Relaxed crystal structures

AlO2H (R-3m), relaxed in r2SCAN:
{"group": "R-3m", "cell": {"a": 2.849, "c": 12.996}, "sites": [["H", "3a", 0, 0, 0], ["Al", "3b", 0, 0, 0.5], ["O", "6c", 0, 0, 0.0926]]}

CuPN2 (I-4m2), relaxed in r2SCAN:
{"group": "I-4m2", "cell": {"a": 2.748, "c": 11.203}, "sites": [["Cu", "2a", 0, 0, 0], ["P", "2c", 0, 0.5, 0.25], ["N", "4e", 0, 0, 0.1672]]}
